Relaxed point defects in Ca8Ta16O31 (Pm)

Each is one defect in a periodic cell, named by the atoms that it adds and removes. Nearby atoms may have rearranged, and its site needn't be the most stable one. Unless it was free, the lattice is the bulk crystal's, which may come from another functional.

One Ca vacancy (Ca15O62Ta32, charge -2), loosely relaxed in r2SCAN:
109
Lattice="10.0639 -5.8118 0.003 10.0639 5.8118 0.003 0.0038 0 11.945" pbc="T T T"
Ca 6.001 -0.001 0.046
Ca 16.047 -0.001 0.044
Ca 10.981 -0.001 0.051
O 5.077 -1.482 1.639
O 10.102 -1.484 1.644
O 15.131 -1.483 1.636
O 5.076 1.479 1.638
O 10.103 1.481 1.643
O 15.132 1.481 1.637
O 10.089 -4.314 1.717
O 7.623 -2.909 1.705
O 12.644 -2.897 1.709
O 2.574 -0.002 1.702
O 7.588 -0.001 1.673
O 12.614 0 1.651
O 17.646 -0.001 1.666
O 7.624 2.908 1.707
O 12.645 2.895 1.707
O 10.09 4.313 1.717
Ta 4.222 -0.001 2.945
Ta 14.293 -0.001 2.942
Ta 19.339 0 2.942
Ta 11.795 -4.378 2.966
Ta 9.262 -2.906 3.043
Ta 14.295 -2.908 3.028
Ta 6.769 -1.454 2.988
Ta 11.794 -1.454 2.988
Ta 16.83 -1.454 2.989
Ta 9.262 -0.001 2.951
Ta 6.768 1.452 2.988
Ta 11.794 1.455 2.988
Ta 16.831 1.454 2.989
Ta 9.264 2.904 3.043
Ta 14.293 2.906 3.028
Ta 11.795 4.373 2.967
O 10.105 -4.387 4.341
O 7.581 -2.905 4.318
O 12.621 -2.911 4.304
O 5.073 -1.43 4.336
O 10.104 -1.419 4.345
O 15.131 -1.425 4.337
O 2.582 -0.002 4.27
O 7.614 0 4.277
O 12.648 0 4.269
O 17.681 -0.001 4.272
O 5.073 1.428 4.337
O 10.105 1.417 4.345
O 15.131 1.424 4.337
O 7.581 2.905 4.317
O 12.622 2.909 4.305
O 10.104 4.387 4.341
Ca 5.99 -2.907 5.929
Ca 11.035 -2.914 5.922
Ca 5.991 2.906 5.929
Ca 11.035 2.913 5.922
Ca 4.062 -0.001 6.021
Ca 9.107 -0.001 6.031
Ca 14.129 0 6.022
Ca 19.178 0 6.024
O 10.048 -4.341 7.608
O 5 -1.476 7.601
O 10.033 -1.484 7.612
O 15.057 -1.476 7.607
O 2.466 -0.001 7.614
O 7.517 0 7.646
O 12.536 0 7.616
O 17.56 0 7.627
O 5 1.474 7.602
O 10.033 1.482 7.612
O 15.057 1.474 7.607
O 10.047 4.339 7.608
O 7.483 -2.9 7.672
O 12.514 -2.898 7.671
O 7.483 2.899 7.672
O 12.514 2.897 7.67
Ta 8.338 -4.362 8.943
Ta 3.295 -1.438 8.95
Ta 5.832 -0.001 8.918
Ta 10.881 -0.001 8.919
Ta 15.888 -0.001 8.921
Ta 8.337 4.361 8.943
Ta 5.836 -2.907 9
Ta 10.873 -2.91 9
Ta 8.337 -1.456 8.97
Ta 13.361 -1.446 8.961
Ta 0.822 -0.001 8.961
Ta 3.295 1.437 8.95
Ta 13.36 1.446 8.961
Ta 8.337 1.456 8.97
Ta 5.837 2.906 9
Ta 10.874 2.91 9
O 10.018 -4.378 10.23
O 7.48 0 10.246
O 17.54 0 10.235
O 10.017 4.377 10.23
O 7.526 -2.917 10.285
O 12.553 -2.908 10.263
O 4.991 -1.421 10.302
O 10.03 -1.433 10.315
O 15.049 -1.432 10.312
O 4.991 1.421 10.302
O 10.03 1.433 10.315
O 15.049 1.431 10.311
O 7.526 2.917 10.285
O 12.554 2.909 10.263
Ca 9.201 -3.093 11.909
Ca 14.098 -2.954 11.903
Ca 14.099 2.953 11.902
Ca 9.203 3.092 11.91

One Ta vacancy (Ca16O62Ta31, charge +1), loosely relaxed in r2SCAN:
109
Lattice="10.0639 -5.8118 0.003 10.0639 5.8118 0.003 0.0038 0 11.945" pbc="T T T"
Ca 9.118 2.903 0.007
Ca 0.962 0.001 0.07
Ca 5.991 0.015 0.059
Ca 11.027 -0.007 0.072
Ca 16.055 -0.021 0.062
O 10.102 -4.336 1.629
O 5.077 -1.481 1.635
O 10.102 -1.48 1.629
O 2.565 -0.008 1.644
O 12.629 0.004 1.646
O 10.102 1.478 1.649
O 15.141 1.478 1.637
O 10.101 4.33 1.65
O 7.617 -2.907 1.704
O 12.673 -2.908 1.681
O 15.155 -1.486 1.654
O 7.591 0.007 1.676
O 17.655 -0.01 1.679
O 5.091 1.482 1.651
O 7.615 2.904 1.741
O 12.645 2.905 1.704
Ta 4.237 0.002 2.94
Ta 14.301 -0.005 2.942
Ta 11.805 -4.357 2.967
Ta 9.268 -2.908 3.024
Ta 14.305 -2.908 3.034
Ta 6.768 -1.454 2.985
Ta 11.805 -1.458 2.967
Ta 16.828 -1.458 3.023
Ta 9.265 -0.003 2.951
Ta 19.329 0 2.955
Ta 6.764 1.455 3.02
Ta 11.799 1.451 2.984
Ta 16.832 1.451 2.988
Ta 14.298 2.904 3.028
Ta 11.798 4.357 2.985
Ta 9.257 2.904 3.057
O 2.575 0.003 4.245
O 12.64 -0.006 4.247
O 10.111 -4.384 4.328
O 7.597 -2.907 4.303
O 12.62 -2.907 4.29
O 5.073 -1.434 4.33
O 10.112 -1.431 4.328
O 15.128 -1.429 4.345
O 7.617 -0.018 4.28
O 17.681 0.015 4.283
O 5.064 1.426 4.343
O 10.109 1.414 4.346
O 15.137 1.43 4.332
O 12.625 2.904 4.309
O 10.11 4.394 4.347
O 7.569 2.904 4.351
Ca 6.019 -2.908 5.904
Ca 11.053 -2.908 5.916
Ca 11.022 2.903 5.914
Ca 4.034 -0.041 5.98
Ca 9.084 0.004 6.016
Ca 14.099 0.036 5.983
Ca 19.147 -0.009 6.019
Ca 5.975 2.902 6.171
O 10.018 -4.327 7.631
O 4.988 -1.5 7.636
O 10.018 -1.492 7.631
O 14.968 -1.32 7.609
O 2.454 -0.02 7.625
O 12.518 0.013 7.626
O 4.904 1.312 7.607
O 10.056 1.475 7.643
O 15.053 1.493 7.638
O 10.054 4.329 7.644
O 7.494 -2.91 7.686
O 12.551 -2.909 7.703
O 17.535 -0.093 7.684
O 7.472 0.087 7.68
O 7.666 2.902 7.697
O 12.507 2.902 7.667
Ta 0.808 0.013 8.91
Ta 5.742 -0.023 8.904
Ta 10.873 -0.02 8.913
Ta 15.805 0.017 8.908
Ta 8.317 -4.391 8.965
Ta 5.849 -2.909 8.995
Ta 10.891 -2.909 9.013
Ta 3.282 -1.473 8.953
Ta 8.316 -1.427 8.965
Ta 13.381 -1.379 8.958
Ta 3.316 1.376 8.955
Ta 8.405 1.518 8.972
Ta 13.346 1.466 8.956
Ta 10.91 2.902 9.025
Ta 8.405 4.287 8.971
O 12.663 -2.908 10.224
O 17.475 -0.097 10.19
O 7.412 0.092 10.188
O 10.029 -4.393 10.309
O 7.51 -2.909 10.278
O 4.982 -1.448 10.269
O 10.029 -1.424 10.308
O 14.914 -1.27 10.29
O 4.851 1.265 10.285
O 10.056 1.405 10.304
O 15.046 1.443 10.272
O 7.674 2.903 10.26
O 12.56 2.902 10.305
O 10.056 4.402 10.303
Ca 9.098 -2.908 11.911
Ca 14.265 -2.909 11.856
Ca 14.155 2.903 11.927

One Ta vacancy (Ca16O62Ta31, charge -1, atomic moments summing to 1.4 μB), loosely relaxed in r2SCAN:
109
Lattice="10.0639 -5.8118 0.003 10.0639 5.8118 0.003 0.0038 0 11.945" pbc="T T T"
Ca 0.965 -0.007 0.043
Ca 5.985 0.012 0.03
Ca 11.029 0.001 0.046
Ca 16.049 -0.017 0.033
O 10.102 -4.338 1.628
O 5.076 -1.481 1.638
O 10.102 -1.478 1.627
O 2.561 -0.009 1.644
O 12.625 0.004 1.647
O 10.1 1.476 1.648
O 15.14 1.477 1.641
O 10.099 4.331 1.648
O 7.617 -2.908 1.701
O 12.672 -2.908 1.681
O 15.154 -1.483 1.656
O 7.585 0.007 1.68
O 17.649 -0.011 1.683
O 5.09 1.478 1.653
O 7.612 2.904 1.737
O 12.644 2.904 1.701
Ta 4.235 0.001 2.941
Ta 14.299 -0.005 2.944
Ta 11.804 -4.357 2.966
Ta 9.267 -2.908 3.02
Ta 14.305 -2.908 3.032
Ta 6.768 -1.455 2.985
Ta 11.804 -1.459 2.966
Ta 16.827 -1.461 3.023
Ta 9.264 -0.003 2.951
Ta 19.328 -0.001 2.954
Ta 6.763 1.457 3.02
Ta 11.796 1.451 2.983
Ta 16.832 1.451 2.988
Ta 14.296 2.904 3.026
Ta 11.796 4.356 2.983
Ta 9.254 2.904 3.05
O 2.575 0.002 4.246
O 12.639 -0.006 4.249
O 10.112 -4.382 4.325
O 7.594 -2.907 4.302
O 12.617 -2.907 4.289
O 5.073 -1.436 4.326
O 10.112 -1.433 4.325
O 15.126 -1.428 4.337
O 7.619 -0.017 4.279
O 17.683 0.013 4.282
O 5.061 1.424 4.334
O 10.109 1.418 4.341
O 15.137 1.433 4.329
O 7.568 2.904 4.344
O 12.619 2.904 4.309
O 10.109 4.39 4.341
Ca 6.014 -2.908 5.93
Ca 11.051 -2.908 5.936
Ca 11.01 2.903 5.941
Ca 4.041 -0.045 6.004
Ca 9.095 0.011 6.04
Ca 14.105 0.039 6.007
Ca 19.159 -0.016 6.043
Ca 5.965 2.903 6.251
O 10.034 -4.325 7.623
O 4.99 -1.499 7.614
O 10.034 -1.494 7.623
O 14.953 -1.331 7.596
O 2.448 -0.026 7.609
O 7.499 0.019 7.648
O 12.512 0.021 7.613
O 4.889 1.325 7.595
O 10.049 1.476 7.635
O 15.054 1.493 7.617
O 10.049 4.329 7.635
O 7.495 -2.909 7.684
O 12.539 -2.909 7.693
O 17.563 -0.024 7.652
O 7.673 2.903 7.652
O 12.506 2.903 7.674
Ta 0.811 -0.001 8.913
Ta 5.794 0.006 8.911
Ta 10.875 -0.005 8.917
Ta 15.858 -0.012 8.914
Ta 8.331 -4.378 8.966
Ta 5.838 -2.908 8.995
Ta 10.9 -2.909 9.017
Ta 3.29 -1.457 8.955
Ta 8.331 -1.438 8.966
Ta 13.389 -1.381 8.963
Ta 3.324 1.375 8.96
Ta 8.328 1.5 8.97
Ta 13.353 1.452 8.958
Ta 10.887 2.903 9.027
Ta 8.327 4.307 8.97
O 12.638 -2.908 10.246
O 7.456 0.021 10.231
O 17.52 -0.025 10.234
O 10.041 -4.393 10.319
O 7.508 -2.908 10.283
O 4.986 -1.444 10.293
O 10.042 -1.423 10.319
O 14.922 -1.283 10.305
O 4.859 1.278 10.3
O 10.044 1.407 10.315
O 15.05 1.439 10.295
O 7.635 2.903 10.279
O 12.559 2.903 10.3
O 10.043 4.399 10.315
Ca 14.275 -2.908 11.823
Ca 9.099 -2.908 11.889
Ca 9.109 2.903 11.912
Ca 14.157 2.903 11.905

One Ta vacancy (Ca16O62Ta31, charge -3), loosely relaxed in r2SCAN:
109
Lattice="10.0639 -5.8118 0.003 10.0639 5.8118 0.003 0.0038 0 11.945" pbc="T T T"
Ca 0.978 -0.003 0.017
Ca 11.041 -0.003 0.021
O 10.101 -4.34 1.628
O 5.075 -1.481 1.641
O 10.101 -1.478 1.628
O 2.56 -0.009 1.648
O 10.101 1.474 1.647
O 15.139 1.477 1.645
O 10.101 4.332 1.648
O 7.617 -2.908 1.699
O 12.669 -2.908 1.684
O 15.154 -1.48 1.658
O 7.582 0.007 1.68
O 12.624 0.005 1.651
O 17.646 -0.011 1.683
O 5.09 1.475 1.655
O 7.611 2.903 1.732
O 12.643 2.903 1.701
Ta 4.235 0.001 2.943
Ta 14.299 -0.005 2.946
Ta 11.804 -4.358 2.966
Ta 9.267 -2.908 3.017
Ta 14.304 -2.908 3.028
Ta 6.767 -1.454 2.985
Ta 11.803 -1.458 2.966
Ta 16.826 -1.461 3.021
Ta 9.264 -0.002 2.95
Ta 19.328 -0.002 2.953
Ta 16.831 1.45 2.988
Ta 6.761 1.457 3.018
Ta 11.796 1.451 2.984
Ta 9.255 2.904 3.043
Ta 14.296 2.904 3.024
Ta 11.796 4.357 2.983
O 2.575 0.001 4.248
O 10.11 -4.382 4.321
O 7.592 -2.908 4.3
O 12.613 -2.907 4.288
O 5.073 -1.437 4.323
O 10.11 -1.433 4.321
O 15.124 -1.428 4.328
O 7.622 -0.016 4.279
O 12.639 -0.005 4.251
O 17.686 0.012 4.282
O 5.06 1.424 4.325
O 10.109 1.421 4.338
O 15.137 1.434 4.325
O 7.569 2.903 4.334
O 12.617 2.904 4.308
O 10.109 4.386 4.337
Ca 6.008 -2.909 5.949
Ca 11.035 -2.908 5.951
Ca 4.045 -0.042 6.03
Ca 14.109 0.036 6.034
Ca 11.012 2.903 5.961
Ca 9.103 0.017 6.065
Ca 19.169 -0.022 6.068
Ca 5.957 2.902 6.323
O 10.036 -4.32 7.614
O 4.99 -1.505 7.59
O 10.035 -1.497 7.614
O 14.971 -1.34 7.578
O 2.448 -0.022 7.602
O 7.511 -0.012 7.631
O 12.512 0.017 7.605
O 17.576 0.009 7.634
O 4.906 1.333 7.579
O 10.055 1.476 7.62
O 15.053 1.498 7.595
O 7.672 2.902 7.645
O 10.054 4.328 7.62
O 7.491 -2.908 7.678
O 12.499 -2.907 7.671
O 12.505 2.902 7.684
Ta 0.817 -0.009 8.919
Ta 5.815 0.025 8.914
Ta 10.883 0.004 8.923
Ta 15.881 -0.031 8.917
Ta 8.331 -4.371 8.966
Ta 5.831 -2.909 8.995
Ta 10.895 -2.908 9.02
Ta 3.294 -1.443 8.96
Ta 8.33 -1.445 8.966
Ta 13.409 -1.441 8.966
Ta 3.341 1.437 8.964
Ta 13.357 1.437 8.964
Ta 8.296 1.491 8.97
Ta 10.868 2.903 9.026
Ta 8.296 4.317 8.97
O 10.037 -4.395 10.329
O 7.5 -2.908 10.29
O 12.577 -2.905 10.291
O 4.987 -1.446 10.315
O 10.038 -1.419 10.33
O 14.954 -1.297 10.319
O 7.477 -0.007 10.251
O 17.543 0.004 10.254
O 4.889 1.291 10.314
O 10.043 1.406 10.333
O 15.05 1.44 10.317
O 7.606 2.901 10.278
O 12.553 2.904 10.296
O 10.042 4.4 10.334
Ca 14.286 -2.909 11.777
Ca 9.098 -2.909 11.868
Ca 5.979 0.008 11.945
Ca 16.043 -0.014 11.948
Ca 9.101 2.904 11.88
Ca 14.15 2.903 11.884

One Ta vacancy (Ca16O62Ta31, charge -5), loosely relaxed in r2SCAN:
109
Lattice="10.0639 -5.8118 0.003 10.0639 5.8118 0.003 0.0038 0 11.945" pbc="T T T"
Ca 16.017 -0.029 0.015
O 10.118 -4.342 1.634
O 10.122 -1.48 1.633
O 10.129 1.464 1.632
O 10.122 4.329 1.639
O 7.628 -2.909 1.699
O 12.661 -2.915 1.703
O 5.082 -1.48 1.659
O 15.153 -1.48 1.655
O 2.575 -0.007 1.664
O 7.597 -0.003 1.671
O 12.641 -0.001 1.662
O 17.653 -0.005 1.669
O 5.088 1.458 1.66
O 15.148 1.476 1.652
O 7.63 2.902 1.704
O 12.661 2.904 1.709
Ta 9.284 -0.004 2.938
Ta 19.344 -0.004 2.942
Ta 11.81 -4.364 2.977
Ta 9.28 -2.91 3.016
Ta 14.311 -2.911 3.011
Ta 6.778 -1.456 2.987
Ta 11.811 -1.459 2.976
Ta 16.842 -1.459 2.991
Ta 4.247 -0.002 2.967
Ta 14.311 -0.005 2.953
Ta 11.811 1.448 2.983
Ta 6.778 1.45 2.987
Ta 16.843 1.451 2.991
Ta 9.282 2.902 3.019
Ta 14.309 2.905 3.031
Ta 11.81 4.36 2.985
O 10.116 -4.389 4.313
O 7.598 -2.908 4.305
O 12.63 -2.909 4.287
O 5.085 -1.432 4.326
O 10.119 -1.43 4.313
O 15.144 -1.434 4.324
O 2.588 0.004 4.263
O 7.637 -0.004 4.264
O 12.657 -0.008 4.263
O 17.701 -0.003 4.272
O 5.084 1.44 4.318
O 10.123 1.43 4.326
O 15.146 1.425 4.336
O 7.604 2.901 4.301
O 12.627 2.901 4.303
O 10.118 4.383 4.321
Ca 5.966 -2.878 5.964
Ca 11.05 -2.904 5.994
Ca 6.007 2.901 5.988
Ca 11.057 2.947 5.988
Ca 9.119 0.015 6.057
Ca 14.111 -0.027 6.089
Ca 19.204 0.005 6.091
Ca 3.966 0.152 6.218
O 2.295 -0.231 7.503
O 5.147 1.504 7.538
O 10 -4.279 7.583
O 12.469 -2.785 7.625
O 4.996 -1.485 7.576
O 10.004 -1.474 7.561
O 15.065 -1.469 7.6
O 7.515 -0.001 7.619
O 12.504 0.036 7.6
O 17.557 0.004 7.637
O 10.015 1.497 7.6
O 15.049 1.473 7.603
O 9.964 4.278 7.592
O 7.469 -2.911 7.666
O 7.495 2.92 7.684
O 12.502 2.864 7.706
Ta 8.325 -1.446 8.946
Ta 0.847 0 8.89
Ta 5.765 0.026 8.909
Ta 10.866 -0.004 8.895
Ta 15.866 -0.013 8.93
Ta 8.334 -4.354 8.961
Ta 5.81 -2.891 8.994
Ta 10.92 -2.925 9.017
Ta 13.32 -1.524 8.988
Ta 3.252 -1.397 8.974
Ta 13.317 1.433 8.999
Ta 8.312 1.453 8.963
Ta 5.781 2.867 9.012
Ta 10.858 2.912 9.028
Ta 8.318 4.358 8.975
O 7.491 -0.015 10.238
O 10.006 -4.404 10.338
O 7.494 -2.901 10.286
O 4.988 -1.425 10.322
O 9.982 -1.377 10.331
O 15.066 -1.412 10.349
O 17.526 0.011 10.257
O 10.005 1.407 10.328
O 15.05 1.43 10.332
O 7.511 2.914 10.303
O 12.505 2.884 10.337
O 5.166 1.416 10.394
O 9.988 4.387 10.352
O 12.403 -2.601 10.469
Ca 14.082 -3.051 11.732
Ca 9.133 -2.897 11.836
Ca 11.132 -0.052 11.888
Ca 1.027 -0.022 11.877
Ca 6.004 -0.004 11.931
Ca 9.115 2.885 11.859
Ca 14.123 2.938 11.852

One Ta vacancy (Ca16O62Ta31, charge -2, atomic moments summing to 0.7 μB), loosely relaxed in r2SCAN:
109
Lattice="10.0639 -5.8118 0.003 10.0639 5.8118 0.003 0.0038 0 11.945" pbc="T T T"
Ca 0.974 -0.004 0.029
Ca 5.978 0.009 0.016
Ca 11.036 0 0.032
Ca 16.042 -0.013 0.022
O 10.101 -4.34 1.628
O 5.075 -1.481 1.64
O 10.101 -1.477 1.628
O 2.56 -0.009 1.647
O 12.624 0.004 1.648
O 10.101 1.474 1.647
O 15.139 1.477 1.642
O 10.101 4.333 1.647
O 7.616 -2.908 1.701
O 12.669 -2.909 1.683
O 15.153 -1.482 1.657
O 7.583 0.007 1.679
O 17.647 -0.011 1.682
O 5.089 1.477 1.655
O 7.612 2.903 1.734
O 12.644 2.904 1.701
Ta 4.234 0.001 2.941
Ta 14.298 -0.005 2.944
Ta 11.803 -4.358 2.966
Ta 9.266 -2.908 3.019
Ta 14.302 -2.908 3.03
Ta 6.767 -1.453 2.985
Ta 11.803 -1.459 2.966
Ta 16.825 -1.46 3.022
Ta 9.263 -0.002 2.95
Ta 19.326 -0.002 2.954
Ta 16.831 1.449 2.988
Ta 6.761 1.456 3.019
Ta 11.797 1.451 2.983
Ta 9.256 2.904 3.045
Ta 14.296 2.904 3.025
Ta 11.797 4.357 2.984
O 2.574 0.002 4.247
O 12.637 -0.006 4.249
O 10.109 -4.383 4.324
O 7.592 -2.908 4.301
O 12.613 -2.908 4.289
O 5.072 -1.436 4.324
O 10.11 -1.433 4.323
O 15.123 -1.427 4.33
O 7.62 -0.016 4.28
O 17.683 0.012 4.283
O 5.059 1.424 4.328
O 10.11 1.42 4.339
O 15.136 1.433 4.327
O 7.571 2.904 4.335
O 12.618 2.904 4.308
O 10.109 4.388 4.339
Ca 6.011 -2.908 5.94
Ca 11.039 -2.909 5.942
Ca 11.014 2.903 5.949
Ca 4.044 -0.045 6.017
Ca 14.104 0.043 6.017
Ca 9.1 0.013 6.053
Ca 19.161 -0.021 6.056
Ca 5.959 2.904 6.276
O 10.033 -4.325 7.619
O 4.99 -1.504 7.604
O 10.035 -1.495 7.618
O 14.97 -1.33 7.56
O 2.458 -0.017 7.616
O 7.504 0.002 7.641
O 12.523 0.011 7.622
O 17.562 -0.015 7.649
O 4.907 1.331 7.571
O 10.055 1.476 7.625
O 15.052 1.497 7.611
O 10.059 4.33 7.623
O 7.493 -2.913 7.678
O 12.511 -2.908 7.677
O 7.669 2.907 7.653
O 12.508 2.904 7.68
Ta 0.819 -0.002 8.92
Ta 5.8 0.018 8.91
Ta 10.882 0 8.924
Ta 15.855 -0.02 8.912
Ta 8.329 -4.373 8.966
Ta 5.837 -2.908 8.996
Ta 10.893 -2.909 9.019
Ta 3.293 -1.45 8.961
Ta 8.33 -1.447 8.965
Ta 13.415 -1.439 8.959
Ta 3.35 1.43 8.956
Ta 13.353 1.446 8.965
Ta 8.315 1.496 8.97
Ta 10.881 2.904 9.026
Ta 8.327 4.299 8.969
O 7.465 0.005 10.239
O 17.521 -0.017 10.235
O 10.033 -4.397 10.326
O 7.505 -2.912 10.29
O 12.596 -2.904 10.272
O 4.989 -1.446 10.304
O 10.038 -1.42 10.325
O 14.931 -1.277 10.337
O 4.878 1.286 10.318
O 10.045 1.41 10.326
O 15.049 1.442 10.303
O 7.621 2.906 10.276
O 12.555 2.905 10.3
O 10.046 4.398 10.329
Ca 14.277 -2.909 11.8
Ca 9.1 -2.907 11.881
Ca 9.107 2.903 11.899
Ca 14.153 2.905 11.895

One Ta vacancy (Ca16O62Ta31, charge -4, atomic moments summing to 0.7 μB), loosely relaxed in r2SCAN:
109
Lattice="10.0639 -5.8118 0.003 10.0639 5.8118 0.003 0.0038 0 11.945" pbc="T T T"
Ca 16.018 -0.032 0.023
O 10.118 -4.343 1.636
O 10.121 -1.481 1.633
O 10.126 1.466 1.631
O 15.148 1.475 1.649
O 10.121 4.329 1.639
O 7.627 -2.91 1.7
O 12.659 -2.914 1.702
O 5.081 -1.478 1.657
O 15.15 -1.483 1.652
O 2.573 -0.005 1.666
O 7.596 -0.002 1.669
O 12.638 -0.002 1.659
O 17.653 -0.004 1.668
O 5.085 1.461 1.659
O 7.629 2.902 1.704
O 12.66 2.905 1.708
Ta 9.282 -0.003 2.938
Ta 19.341 -0.004 2.943
Ta 11.81 -4.363 2.981
Ta 9.277 -2.909 3.018
Ta 14.309 -2.91 3.014
Ta 6.777 -1.454 2.986
Ta 11.811 -1.459 2.978
Ta 16.842 -1.458 2.99
Ta 4.245 -0.002 2.968
Ta 14.309 -0.005 2.95
Ta 6.777 1.45 2.987
Ta 11.81 1.449 2.982
Ta 16.842 1.45 2.99
Ta 9.282 2.902 3.021
Ta 14.309 2.905 3.03
Ta 11.811 4.359 2.987
O 10.115 -4.387 4.318
O 7.597 -2.907 4.304
O 12.63 -2.909 4.294
O 5.085 -1.432 4.324
O 10.118 -1.43 4.317
O 15.145 -1.433 4.325
O 2.588 0.003 4.267
O 7.635 -0.004 4.265
O 12.656 -0.007 4.263
O 17.699 -0.003 4.273
O 5.084 1.44 4.321
O 10.122 1.429 4.328
O 15.145 1.425 4.335
O 7.605 2.901 4.302
O 12.628 2.9 4.305
O 10.117 4.383 4.326
Ca 5.969 -2.871 5.956
Ca 11.046 -2.901 5.985
Ca 9.114 0.01 6.049
Ca 6.011 2.901 5.976
Ca 11.058 2.946 5.978
Ca 14.12 -0.022 6.07
Ca 19.201 0.007 6.082
Ca 3.968 0.157 6.214
O 2.309 -0.208 7.532
O 10.004 -4.282 7.588
O 4.998 -1.48 7.582
O 10.001 -1.481 7.576
O 15.057 -1.474 7.607
O 7.514 -0.003 7.623
O 12.514 0.034 7.602
O 17.558 0.001 7.638
O 5.15 1.511 7.552
O 10.019 1.495 7.6
O 15.048 1.475 7.606
O 9.975 4.284 7.608
O 7.469 -2.911 7.668
O 12.461 -2.78 7.663
O 7.497 2.919 7.69
O 12.505 2.872 7.706
Ta 0.844 -0.005 8.894
Ta 5.767 0.027 8.91
Ta 10.864 -0.005 8.896
Ta 15.871 -0.009 8.927
Ta 8.331 -4.357 8.96
Ta 5.813 -2.891 8.994
Ta 10.906 -2.919 9.012
Ta 13.306 -1.488 8.976
Ta 3.258 -1.397 8.976
Ta 8.32 -1.448 8.95
Ta 8.32 1.448 8.962
Ta 13.332 1.442 8.986
Ta 5.805 2.866 9.006
Ta 10.862 2.906 9.03
Ta 8.321 4.359 8.975
O 7.486 -0.014 10.237
O 10.015 -4.403 10.33
O 7.494 -2.904 10.286
O 4.99 -1.424 10.317
O 9.989 -1.396 10.322
O 15.049 -1.429 10.329
O 17.524 0.007 10.257
O 10.012 1.401 10.329
O 15.049 1.425 10.325
O 7.512 2.911 10.291
O 12.519 2.873 10.328
O 9.989 4.384 10.344
O 12.43 -2.641 10.397
O 5.149 1.436 10.37
Ca 14.073 -3.049 11.756
Ca 9.123 -2.909 11.848
Ca 11.108 -0.05 11.91
Ca 1.019 -0.03 11.894
Ca 6.001 0.005 11.936
Ca 9.111 2.884 11.867
Ca 14.131 2.942 11.861

One O vacancy (Ca16O61Ta32, charge -2, atomic moments summing to 1.3 μB), loosely relaxed in r2SCAN:
109
Lattice="10.0639 -5.8118 0.003 10.0639 5.8118 0.003 0.0038 0 11.945" pbc="T T T"
Ca 5.973 0.019 0.028
Ca 16.038 -0.018 0.031
O 10.115 -4.331 1.645
O 5.077 -1.479 1.643
O 10.116 -1.482 1.644
O 15.135 -1.48 1.644
O 5.071 1.479 1.642
O 10.12 1.468 1.633
O 15.141 1.478 1.647
O 10.12 4.344 1.633
O 7.616 -2.906 1.711
O 12.639 -2.906 1.71
O 2.568 0.002 1.669
O 7.588 -0.003 1.664
O 12.632 -0.003 1.672
O 17.652 0.003 1.667
O 7.624 2.905 1.696
O 12.656 2.906 1.701
Ta 4.239 0.003 2.949
Ta 9.273 -0.001 2.937
Ta 19.337 0.001 2.94
Ta 11.802 -4.358 2.992
Ta 9.271 -2.906 3.03
Ta 14.301 -2.906 3.017
Ta 6.771 -1.451 2.988
Ta 11.802 -1.454 2.992
Ta 16.835 -1.454 2.982
Ta 14.302 -0.003 2.952
Ta 6.771 1.454 2.979
Ta 11.803 1.451 2.98
Ta 16.835 1.452 2.99
Ta 9.273 2.906 3.014
Ta 14.3 2.906 3.029
Ta 11.803 4.361 2.98
O 10.109 -4.384 4.334
O 7.591 -2.906 4.308
O 12.627 -2.906 4.313
O 5.075 -1.424 4.332
O 10.109 -1.427 4.334
O 15.142 -1.433 4.329
O 2.587 -0.002 4.267
O 7.625 0.004 4.264
O 12.651 0.002 4.27
O 17.689 -0.004 4.267
O 5.078 1.433 4.326
O 10.109 1.427 4.322
O 15.139 1.424 4.335
O 7.596 2.906 4.298
O 12.62 2.906 4.302
O 10.109 4.385 4.322
Ca 5.987 -2.906 5.932
Ca 11.023 2.906 5.94
Ca 11.045 -2.905 5.988
Ca 9.116 -0.002 6.038
Ca 19.18 0.002 6.041
Ca 6.008 2.906 5.951
Ca 4.052 0.032 6.055
Ca 14.116 -0.032 6.059
O 10.018 -4.315 7.608
O 4.986 -1.473 7.592
O 10.018 -1.497 7.608
O 15.081 -1.493 7.613
O 2.434 -0.008 7.607
O 7.507 0.007 7.63
O 12.498 0.009 7.609
O 17.571 -0.006 7.633
O 5.016 1.493 7.61
O 10.016 1.501 7.601
O 15.05 1.474 7.595
O 10.016 4.312 7.602
O 7.477 -2.905 7.661
O 7.482 2.906 7.689
O 12.493 2.906 7.674
O 12.502 -2.905 7.75
Ta 0.797 0.026 8.901
Ta 5.828 0.003 8.914
Ta 10.861 -0.025 8.904
Ta 15.892 -0.002 8.917
Ta 8.318 -4.357 8.956
Ta 5.827 -2.905 8.984
Ta 8.318 -1.454 8.956
Ta 3.291 -1.442 8.954
Ta 13.345 -1.407 9.031
Ta 3.28 1.41 9.028
Ta 13.355 1.442 8.957
Ta 8.332 1.453 8.964
Ta 5.824 2.907 9.02
Ta 10.874 2.906 9.01
Ta 8.332 4.36 8.964
Ta 10.871 -2.906 9.071
O 7.473 -0.001 10.239
O 17.538 0.003 10.242
O 9.948 -4.401 10.334
O 7.481 -2.905 10.279
O 4.998 -1.434 10.297
O 9.948 -1.409 10.333
O 15.102 -1.406 10.322
O 5.037 1.409 10.319
O 10.028 1.411 10.312
O 15.061 1.436 10.299
O 7.516 2.907 10.293
O 12.549 2.906 10.284
O 10.029 4.403 10.311
Ca 13.995 -2.904 11.79
Ca 9.083 -2.905 11.886
Ca 11.127 -0.078 11.907
Ca 1.064 0.079 11.904
Ca 9.138 2.907 11.88
Ca 14.146 2.906 11.883
